Relaxed surfaces of Fe6Co (R-3m)

Miller indices refer to the conventional cell with roughly a = 4.0 Å, c = 17.3 Å. A slab's termination, or an adsorbate's site, needn't be the most stable one. Unless it was free, the lattice is the bulk crystal's, which may come from another functional.

A (10-11) slab (3 Co and 18 Fe atoms, net moment 55.4 μB), relaxed in r2SCAN with the first 7 atoms held:
21
Lattice="4.0242 0 0 -2.0121 5.8763 0 0 0 23.8997" pbc="T T F"
Fe 0 4.47 10.486
Fe 0 2.095 10.965
Fe 2.012 5.546 11.454
Fe 2.012 3.086 11.951
Co 2.012 0.689 12.434
Fe 0 4.168 12.917
Fe 0 1.708 13.413
Fe 2.012 3.719 7.175
Fe 2.012 1.327 7.564
Fe 0 4.84 8.158
Fe 0 2.41 8.455
Co 0 0.018 8.965
Fe 2.012 3.463 9.5
Fe 2.012 1.023 9.996
Fe 2.012 5.165 13.92
Fe 2.012 2.788 14.389
Fe 2.012 0.318 14.981
Fe 0 3.75 15.454
Co 0 1.397 15.75
Fe 2.012 4.957 16.307
Fe 2.012 2.346 16.678

A (01-12) slab (4 Co and 24 Fe atoms, net moment 73.4 μB), relaxed in r2SCAN:
28
Lattice="4.0242 0 0 0 6.2112 0 0 0 26.5931" pbc="T T F"
Fe 0 4.518 7.179
Fe 2.012 2.605 7.588
Fe 0 0.655 7.952
Co 2.012 4.911 8.426
Fe 0 2.928 8.884
Fe 2.012 0.968 9.35
Fe 0 5.236 9.834
Fe 2.012 3.291 10.306
Fe 0 1.331 10.761
Fe 2.012 5.579 11.22
Co 0 3.602 11.674
Fe 2.012 1.623 12.134
Fe 0 5.872 12.597
Fe 2.012 3.915 13.063
Fe 0 1.99 13.53
Fe 2.012 0.032 13.996
Fe 0 4.281 14.459
Co 2.012 2.303 14.919
Fe 0 0.325 15.373
Fe 2.012 4.573 15.832
Fe 0 2.613 16.287
Fe 2.012 0.668 16.759
Fe 0 4.936 17.243
Fe 2.012 2.977 17.709
Co 0 0.994 18.167
Fe 2.012 5.25 18.641
Fe 0 3.299 19.005
Fe 2.012 1.386 19.414

A (10-14) slab (4 Co and 24 Fe atoms, net moment 73.3 μB), relaxed in r2SCAN with the first 10 atoms held:
28
Lattice="4.0242 0 0 0 7.4009 0 0 0 24.5733" pbc="T T F"
Co 2.012 5.213 10.543
Fe 0 6.569 10.942
Fe 2.012 0.569 11.304
Fe 0 1.903 11.72
Fe 2.012 3.31 12.078
Fe 0 4.643 12.495
Fe 2.012 6.045 12.857
Co 0 0 13.256
Fe 2.012 1.356 13.654
Fe 0 2.758 14.016
Fe 0 0.235 7.198
Fe 2.012 1.804 7.473
Co 0 3.025 7.956
Fe 2.012 4.383 8.211
Fe 0 5.71 8.609
Fe 2.012 7.074 8.869
Fe 0 1.089 9.366
Fe 2.012 2.455 9.782
Fe 0 3.851 10.164
Fe 2.012 4.12 14.424
Fe 0 5.502 14.805
Fe 2.012 6.857 15.219
Fe 0 0.871 15.673
Co 2.012 2.243 15.892
Fe 0 3.496 16.358
Fe 2.012 4.945 16.737
Fe 0 6.245 17.142
Fe 2.012 0.378 17.352

A (01-15) slab (10 Co and 60 Fe atoms, net moment 184.6 μB), relaxed in r2SCAN:
70
Lattice="4.0242 0 0 0 16.3608 0 0 0 26.4101" pbc="T T F"
Co 0 0.131 7.193
Fe 2.012 1.903 7.44
Fe 0 10.265 7.451
Fe 0 3.955 7.821
Fe 2.012 12.203 7.822
Fe 0 14.184 8.135
Fe 2.012 5.96 8.18
Fe 0 7.958 8.435
Fe 2.012 16.063 8.456
Fe 2.012 9.876 8.747
Fe 0 1.738 8.819
Fe 2.012 3.709 9.123
Fe 0 11.912 9.127
Co 0 5.709 9.472
Co 2.012 13.878 9.514
Fe 2.012 7.683 9.841
Fe 0 15.87 9.894
Fe 0 9.681 10.212
Fe 2.012 1.509 10.251
Fe 0 3.499 10.597
Fe 2.012 11.658 10.586
Fe 2.012 5.447 10.917
Fe 0 13.623 10.926
Fe 0 7.423 11.246
Fe 2.012 15.609 11.276
Fe 0 1.238 11.62
Fe 2.012 9.408 11.596
Co 2.012 3.236 11.98
Co 0 11.402 11.964
Fe 0 5.232 12.337
Fe 2.012 13.405 12.335
Fe 2.012 7.213 12.688
Fe 0 15.4 12.705
Fe 2.012 1.022 13.049
Fe 0 9.188 13.029
Fe 0 2.981 13.381
Fe 2.012 11.147 13.361
Fe 2.012 4.955 13.722
Fe 0 13.129 13.705
Fe 0 6.936 14.073
Fe 2.012 15.124 14.075
Co 0 0.767 14.446
Co 2.012 8.932 14.43
Fe 2.012 2.761 14.814
Fe 0 10.931 14.79
Fe 2.012 12.92 15.134
Fe 0 4.746 15.164
Fe 2.012 6.722 15.493
Fe 0 14.906 15.484
Fe 2.012 0.511 15.824
Fe 0 8.67 15.813
Fe 0 2.487 16.198
Fe 2.012 10.659 16.159
Fe 0 12.659 16.516
Fe 2.012 4.485 16.569
Co 0 6.46 16.938
Co 2.012 14.652 16.896
Fe 0 0.257 17.283
Fe 2.012 8.46 17.287
Fe 0 10.431 17.591
Fe 2.012 2.293 17.663
Fe 0 4.211 17.976
Fe 2.012 12.467 17.954
Fe 2.012 6.209 18.231
Fe 0 14.345 18.275
Fe 0 8.214 18.589
Fe 2.012 16.326 18.588
Fe 0 1.904 18.959
Fe 2.012 10.266 18.97
Co 0 12.037 19.217

A (02-27) slab (8 Co and 48 Fe atoms, net moment 149.2 μB), relaxed in r2SCAN:
56
Lattice="4.0242 0 0 2.0121 14.1014 0 0 0 24.1325" pbc="T T F"
Fe 2.012 4.144 7.002
Fe 2.012 0.085 7.124
Fe 4.024 2.138 7.094
Fe 2.012 8.085 7.072
Fe 4.024 10.074 7.11
Co 4.024 5.863 7.167
Fe 2.012 12.121 7.153
Fe 4.024 8.014 8.431
Fe 2.012 10.077 8.432
Co 4.024 12.111 8.449
Fe 4.024 0.045 8.457
Fe 2.012 2.084 8.49
Fe 4.024 4.038 8.538
Fe 2.012 6.022 8.486
Fe 2.012 0.005 9.917
Fe 4.024 2.001 9.929
Fe 2.012 8.08 9.914
Fe 4.024 10.092 9.909
Fe 2.012 12.097 9.915
Co 2.012 4.034 9.962
Fe 4.024 6.052 9.959
Fe 2.012 6.037 11.345
Fe 4.024 8.057 11.319
Co 2.012 10.086 11.321
Fe 4.024 12.114 11.344
Fe 4.024 0.033 11.374
Fe 2.012 2.035 11.391
Fe 4.024 4.018 11.37
Fe 4.024 10.073 12.741
Co 4.024 2.022 12.811
Fe 2.012 4.052 12.814
Fe 4.024 6.071 12.787
Fe 2.012 8.09 12.763
Fe 2.012 12.075 12.759
Fe 4.024 14.096 12.788
Fe 4.024 0.012 14.217
Fe 2.012 2.016 14.223
Fe 4.024 4.029 14.218
Fe 2.012 6.057 14.174
Co 4.024 8.074 14.17
Fe 2.012 10.108 14.203
Fe 4.024 12.103 14.216
Fe 4.024 6.087 15.646
Fe 2.012 8.071 15.594
Fe 4.024 10.025 15.642
Fe 4.024 2.032 15.7
Fe 2.012 4.095 15.701
Fe 2.012 12.063 15.675
Co 4.024 14.099 15.684
Fe 2.012 2.035 17.022
Co 2.012 6.245 16.966
Fe 2.012 9.971 17.038
Fe 4.024 12.023 17.009
Fe 2.012 14.089 16.979
Fe 4.024 4.024 17.06
Fe 4.024 7.964 17.131

A (21-37) slab (9 Co and 54 Fe atoms, net moment 166.4 μB), relaxed in r2SCAN:
63
Lattice="8.4242 0 0 -1.6961 8.2517 0 0 0 23.4594" pbc="T T F"
Fe 0.607 2.213 7.128
Fe 5.286 3.326 7.115
Fe 1.413 4.546 7.081
Fe 5.928 5.709 7.082
Fe 2.11 6.962 7.145
Fe 6.677 8.06 7.089
Co 4.541 1.038 7.281
Fe 2.142 0.226 8.173
Fe 6.758 1.393 8.205
Fe 2.883 2.584 8.159
Co 7.459 3.736 8.215
Fe 3.616 4.948 8.181
Fe -0.241 6.079 8.179
Fe 4.35 7.281 8.159
Fe 4.339 0.359 9.427
Fe 0.497 1.55 9.384
Fe 5.032 2.743 9.4
Fe 1.192 3.932 9.398
Fe 5.777 5.086 9.381
Co 1.917 6.271 9.396
Fe 6.471 7.462 9.395
Fe 3.38 4.112 10.547
Co 6.503 0.58 10.569
Fe 2.629 1.778 10.576
Fe 7.23 2.931 10.56
Fe -0.499 5.31 10.562
Fe 4.069 6.487 10.573
Fe 0.248 7.644 10.553
Fe 0.234 0.796 11.735
Fe 4.828 1.946 11.724
Co 0.961 3.141 11.73
Fe 5.519 4.336 11.735
Fe 1.689 5.486 11.724
Fe 6.273 6.675 11.7
Fe 2.377 7.86 11.759
Fe 2.421 0.973 12.897
Fe 6.967 2.171 12.912
Fe 3.117 3.352 12.899
Fe -0.706 4.505 12.883
Co 3.843 5.703 12.89
Fe -0.022 6.89 12.906
Fe 4.581 8.048 12.887
Fe 6.008 5.924 14.032
Co 0.006 0.011 14.063
Fe 4.569 1.196 14.078
Fe 0.73 2.35 14.061
Fe 5.314 3.54 14.059
Fe 1.425 4.732 14.076
Fe 2.179 7.072 14.064
Co 2.888 2.547 15.244
Fe 2.163 0.204 15.281
Fe 6.731 1.335 15.278
Fe 7.463 3.698 15.301
Fe 3.589 4.89 15.255
Fe -0.219 6.057 15.286
Fe 4.3 7.253 15.301
Co 5.805 5.244 16.178
Fe 5.06 2.956 16.345
Fe 1.315 4.069 16.331
Fe 6.54 7.573 16.314
Fe 4.418 0.574 16.377
Fe 0.51 1.737 16.378
Fe 1.973 6.474 16.37

A (10-10) slab (9 Co and 54 Fe atoms, net moment 167 μB), relaxed in r2SCAN:
63
Lattice="4.0242 0 0 0 17.2809 0 0 0 23.4334" pbc="T T F"
Fe 0 2.277 7.082
Fe 0 4.786 7.147
Fe 0 7.23 7.075
Fe 0 9.684 7.059
Fe 0 12.176 7.123
Fe 0 14.719 7.061
Co 0 17.146 7.267
Fe 2.012 8.216 8.142
Fe 2.012 13.22 8.141
Fe 2.012 0.844 8.189
Fe 2.012 3.337 8.166
Co 2.012 5.773 8.198
Fe 2.012 10.735 8.171
Fe 2.012 15.654 8.167
Fe 0 1.655 9.389
Fe 0 4.081 9.386
Fe 0 6.56 9.389
Fe 0 9.061 9.361
Co 0 11.512 9.374
Fe 0 13.966 9.369
Fe 0 16.459 9.426
Fe 2.012 7.426 10.535
Fe 2.012 9.852 10.538
Fe 2.012 12.324 10.536
Fe 2.012 2.443 10.561
Fe 2.012 4.948 10.558
Fe 2.012 14.834 10.553
Co 2.012 17.278 10.573
Fe 0 0.807 11.724
Fe 0 3.311 11.728
Co 0 5.76 11.717
Fe 0 8.21 11.705
Fe 0 10.714 11.709
Fe 0 13.195 11.691
Fe 0 15.607 11.742
Fe 2.012 1.668 12.896
Fe 2.012 4.095 12.898
Fe 2.012 6.573 12.876
Fe 2.012 9.078 12.872
Co 2.012 11.524 12.86
Fe 2.012 13.968 12.88
Fe 2.012 16.477 12.898
Fe 0 4.961 14.044
Fe 0 7.44 14.047
Fe 0 9.865 14.045
Fe 0 12.342 14.007
Co 0 0.009 14.059
Fe 0 2.459 14.072
Fe 0 14.836 14.064
Co 2.012 5.748 15.236
Fe 2.012 10.677 15.245
Fe 2.012 0.786 15.263
Fe 2.012 3.304 15.291
Fe 2.012 8.184 15.268
Fe 2.012 13.148 15.266
Fe 2.012 15.581 15.292
Co 0 11.656 16.166
Fe 0 6.735 16.286
Fe 0 16.626 16.31
Fe 0 1.836 16.374
Fe 0 4.291 16.359
Fe 0 9.244 16.351
Fe 0 14.083 16.373

A (0 1 -1 14) slab (9 Co and 54 Fe atoms, net moment 167 μB), relaxed in r2SCAN:
63
Lattice="4.0242 0 0 0 17.2535 0 0 0 23.4928" pbc="T T F"
Fe 0 1.024 7.1
Fe 0 3.511 7.144
Fe 0 5.957 7.077
Fe 0 13.256 7.108
Fe 0 15.779 7.105
Fe 0 8.413 7.157
Co 0 10.818 7.299
Fe 2.012 2.461 8.134
Fe 2.012 4.949 8.203
Co 2.012 7.386 8.204
Fe 2.012 9.827 8.221
Fe 2.012 12.306 8.228
Fe 2.012 14.743 8.185
Fe 2.012 17.236 8.187
Fe 0 1.672 9.399
Co 0 4.135 9.401
Fe 0 6.584 9.398
Fe 0 9.054 9.442
Fe 0 13.992 9.438
Fe 0 16.442 9.361
Fe 0 11.519 9.453
Co 2.012 0.833 10.541
Fe 2.012 3.298 10.544
Fe 2.012 5.77 10.585
Fe 2.012 8.22 10.572
Fe 2.012 10.699 10.645
Fe 2.012 13.144 10.578
Fe 2.012 15.624 10.585
Fe 0 2.481 11.737
Fe 0 4.934 11.726
Co 0 14.797 11.746
Fe 0 17.249 11.695
Fe 0 7.406 11.767
Fe 0 9.859 11.756
Fe 0 12.344 11.798
Fe 2.012 1.64 12.848
Fe 2.012 4.119 12.921
Fe 2.012 6.57 12.908
Fe 2.012 9.042 12.949
Fe 2.012 13.969 12.907
Fe 2.012 16.449 12.915
Co 2.012 11.506 12.952
Fe 0 0.821 14.04
Fe 0 3.285 14.051
Fe 0 5.756 14.095
Co 0 8.205 14.092
Fe 0 10.668 14.093
Fe 0 13.151 14.132
Fe 0 15.601 14.055
Fe 2.012 0.034 15.265
Fe 2.012 2.513 15.272
Co 2.012 4.954 15.289
Fe 2.012 7.39 15.289
Fe 2.012 12.357 15.306
Fe 2.012 14.851 15.308
Fe 2.012 9.879 15.359
Co 0 1.522 16.194
Fe 0 3.926 16.336
Fe 0 8.829 16.349
Fe 0 6.382 16.416
Fe 0 11.316 16.392
Fe 0 13.814 16.388
Fe 0 16.337 16.384

A (11-23) slab (6 Co and 36 Fe atoms, net moment 109.9 μB), relaxed in r2SCAN with the first 16 atoms held:
42
Lattice="6.2112 0 0 1.3036 6.8471 0 0 0 25.2524" pbc="T T F"
Fe 2.926 1.808 10.584
Fe 4.596 6.22 10.869
Co 4.908 3.796 11.135
Fe 5.22 1.371 11.4
Fe 6.89 5.784 11.685
Fe 0.964 3.364 11.941
Fe 1.336 0.928 12.228
Fe 2.926 5.356 12.484
Fe 3.292 2.921 12.769
Co 3.604 0.496 13.034
Fe 5.22 4.919 13.3
Fe 5.586 2.484 13.584
Fe 5.872 0.065 13.84
Fe 1.336 4.476 14.127
Fe 1.622 2.056 14.383
Fe 3.292 6.469 14.668
Fe 5.88 6.051 7.184
Co 6.203 3.639 7.511
Fe 0.246 1.187 7.656
Fe 1.979 5.588 7.828
Fe 2.245 3.12 8.102
Fe 2.663 0.678 8.397
Fe 4.23 5.077 8.651
Fe 4.559 2.625 8.927
Co 4.902 0.246 9.254
Fe 6.529 4.677 9.517
Fe 0.668 2.232 9.769
Fe 2.279 6.653 10.029
Fe 2.647 4.225 10.307
Co 3.603 4.051 14.952
Fe 3.914 1.631 15.217
Fe 5.598 6.021 15.492
Fe 5.887 3.592 15.758
Fe 6.239 1.167 15.995
Fe 1.634 5.635 16.383
Fe 1.997 3.184 16.583
Co 2.311 0.754 16.801
Fe 3.958 5.18 17.085
Fe 4.311 2.713 17.469
Fe 4.602 0.255 17.583
Fe 6.206 4.56 17.897
Fe 0.438 2.019 18.1

A (11-26) slab (7 Co and 42 Fe atoms, net moment 128.5 μB), relaxed in r2SCAN:
49
Lattice="6.9701 0 0 2.3234 7.0267 0 0 0 25.4243" pbc="T T F"
Fe 6.661 5.957 7.111
Fe 3.397 2.861 7.385
Fe 9.101 6.719 7.518
Co 5.694 3.588 7.881
Fe 2.262 0.393 8.02
Fe 8.093 4.219 8.2
Fe 4.647 1.048 8.386
Fe 3.486 4.962 8.615
Fe 6.994 1.767 8.879
Fe 5.785 5.584 9.211
Co 2.318 2.421 9.405
Fe 8.115 6.287 9.641
Fe 4.635 3.077 9.88
Fe 3.479 6.934 10.086
Fe 6.978 3.769 10.353
Fe 3.485 0.611 10.609
Fe 2.325 4.427 10.807
Co 5.806 1.264 11.047
Fe 4.632 5.135 11.325
Fe 1.155 1.922 11.526
Fe 6.972 5.772 11.759
Fe 3.48 2.63 12.014
Fe 2.321 6.481 12.246
Fe 5.807 3.27 12.463
Co 2.323 0.113 12.712
Fe 8.133 3.983 12.962
Fe 4.649 0.772 13.179
Fe 3.49 4.623 13.41
Fe 6.968 1.481 13.666
Fe 5.816 5.33 13.898
Fe 2.338 2.118 14.099
Co 8.134 5.989 14.378
Fe 4.645 2.826 14.617
Fe 3.485 6.642 14.816
Fe 6.962 3.483 15.071
Fe 3.491 0.318 15.338
Fe 2.335 4.176 15.545
Fe 5.825 0.965 15.784
Co 4.652 4.832 16.019
Fe 1.185 1.669 16.214
Fe 6.946 5.485 16.546
Fe 3.485 2.29 16.809
Fe 2.323 6.205 17.038
Fe 5.847 3.034 17.225
Fe 4.708 6.859 17.404
Co 1.276 3.665 17.544
Fe 4.839 0.534 17.906
Fe 3.573 4.391 18.039
Fe 7.279 1.296 18.314

A (01-18) slab (6 Co and 36 Fe atoms, net moment 110.9 μB), relaxed in r2SCAN with the first 16 atoms held:
42
Lattice="4.0242 0 0 0 10.9338 0 0 0 24.8897" pbc="T T F"
Fe 2.012 4.658 10.476
Fe 0 8.923 10.742
Fe 2.012 2.228 10.965
Fe 0 6.494 11.232
Fe 2.012 10.778 11.53
Co 0 4.095 11.772
Fe 2.012 8.345 12.014
Fe 0 1.696 12.312
Fe 2.012 5.961 12.578
Fe 0 10.2 12.802
Fe 2.012 3.531 13.068
Fe 0 7.816 13.366
Co 2.012 1.133 13.608
Fe 0 5.383 13.85
Fe 2.012 9.667 14.148
Fe 0 2.999 14.414
Fe 0 4.145 7.097
Fe 2.012 8.485 7.315
Fe 0 1.587 7.596
Fe 2.012 5.873 7.877
Co 0 10.057 8.172
Fe 2.012 3.337 8.28
Fe 0 7.633 8.561
Fe 2.012 0.921 8.821
Fe 0 5.221 9.132
Fe 2.012 9.465 9.431
Fe 0 2.815 9.673
Co 2.012 7.068 9.923
Fe 0 0.386 10.172
Fe 2.012 7.251 14.66
Fe 0 0.57 14.917
Fe 2.012 4.847 15.192
Co 0 9.11 15.452
Fe 2.012 2.424 15.686
Fe 0 6.755 16.05
Fe 2.012 0.042 16.341
Fe 0 4.277 16.536
Fe 2.012 8.492 16.75
Fe 0 1.82 17.032
Co 2.012 6.013 17.145
Fe 0 10.242 17.482
Fe 2.012 3.619 17.743

A (02-21) slab (6 Co and 36 Fe atoms, net moment 111.3 μB), relaxed in r2SCAN with the first 16 atoms held:
42
Lattice="4.0242 0 0 -2.0121 11.579 0 0 0 24.2905" pbc="T T F"
Fe 0 0.335 10.286
Fe 0 2.832 10.537
Co 0 5.265 10.783
Fe 0 7.698 11.028
Fe 0 10.195 11.28
Fe 2.012 1.078 11.528
Fe 2.012 3.488 11.771
Fe 2.012 5.949 12.019
Fe 2.012 8.447 12.271
Co 2.012 10.88 12.516
Fe 0 1.733 12.762
Fe 0 4.231 13.014
Fe 0 6.692 13.262
Fe 0 9.103 13.505
Fe 0 11.564 13.753
Fe 2.012 2.483 14.005
Fe 2.012 3.073 7.118
Co 2.012 5.457 7.48
Fe 2.012 7.905 7.555
Fe 2.012 10.445 7.889
Fe 0 1.421 8.042
Fe 0 3.845 8.25
Fe 0 6.345 8.498
Fe 0 8.831 8.742
Co 0 11.242 9.02
Fe 2.012 2.079 9.288
Fe 2.012 4.565 9.561
Fe 2.012 7.035 9.774
Fe 2.012 9.454 10.021
Co 2.012 4.918 14.261
Fe 2.012 7.358 14.522
Fe 2.012 9.839 14.74
Fe 0 0.722 14.989
Fe 0 3.124 15.332
Fe 0 5.58 15.525
Fe 0 8.08 15.81
Co 0 10.546 15.996
Fe 2.012 1.431 16.193
Fe 2.012 3.999 16.451
Fe 2.012 6.489 16.741
Fe 2.012 8.93 16.973
Fe 2.012 11.339 17.08

A (20-25) slab (7 Co and 42 Fe atoms, net moment 128.6 μB), relaxed in r2SCAN with the first 19 atoms held:
49
Lattice="4.0242 0 0 -2.0121 12.902 0 0 0 24.7991" pbc="T T F"
Fe 0 2.183 10.405
Fe 0 6.908 10.624
Fe 0 11.66 10.83
Fe 2.012 3.483 11.05
Fe 2.012 8.203 11.273
Co 0 0 11.505
Fe 0 4.7 11.738
Fe 0 9.419 11.96
Fe 2.012 1.242 12.18
Fe 2.012 5.994 12.386
Fe 2.012 10.719 12.606
Fe 0 2.536 12.829
Co 0 7.235 13.061
Fe 0 11.935 13.294
Fe 2.012 3.752 13.516
Fe 2.012 8.477 13.736
Fe 0 0.327 13.942
Fe 0 5.052 14.162
Fe 0 9.771 14.385
Fe 0 8.841 7.184
Fe 2.012 0.511 7.417
Fe 2.012 5.287 7.639
Fe 2.012 10.244 7.76
Fe 0 1.956 7.909
Fe 0 6.617 8.172
Co 0 11.298 8.469
Fe 2.012 3.059 8.642
Fe 2.012 7.857 8.698
Fe 2.012 12.599 8.96
Fe 0 4.407 9.176
Fe 0 9.124 9.493
Fe 2.012 0.936 9.718
Co 2.012 5.665 9.938
Fe 2.012 10.376 10.169
Co 2.012 1.564 14.62
Fe 2.012 6.281 14.869
Fe 2.012 11.026 15.066
Fe 0 2.827 15.278
Fe 0 7.557 15.602
Fe 0 12.28 15.86
Fe 2.012 4.126 16.055
Co 2.012 8.858 16.092
Fe 0 0.67 16.38
Fe 0 5.35 16.629
Fe 0 9.908 16.804
Fe 2.012 1.839 17.041
Fe 2.012 6.763 17.167
Fe 2.012 11.386 17.361
Co 0 3.095 17.529
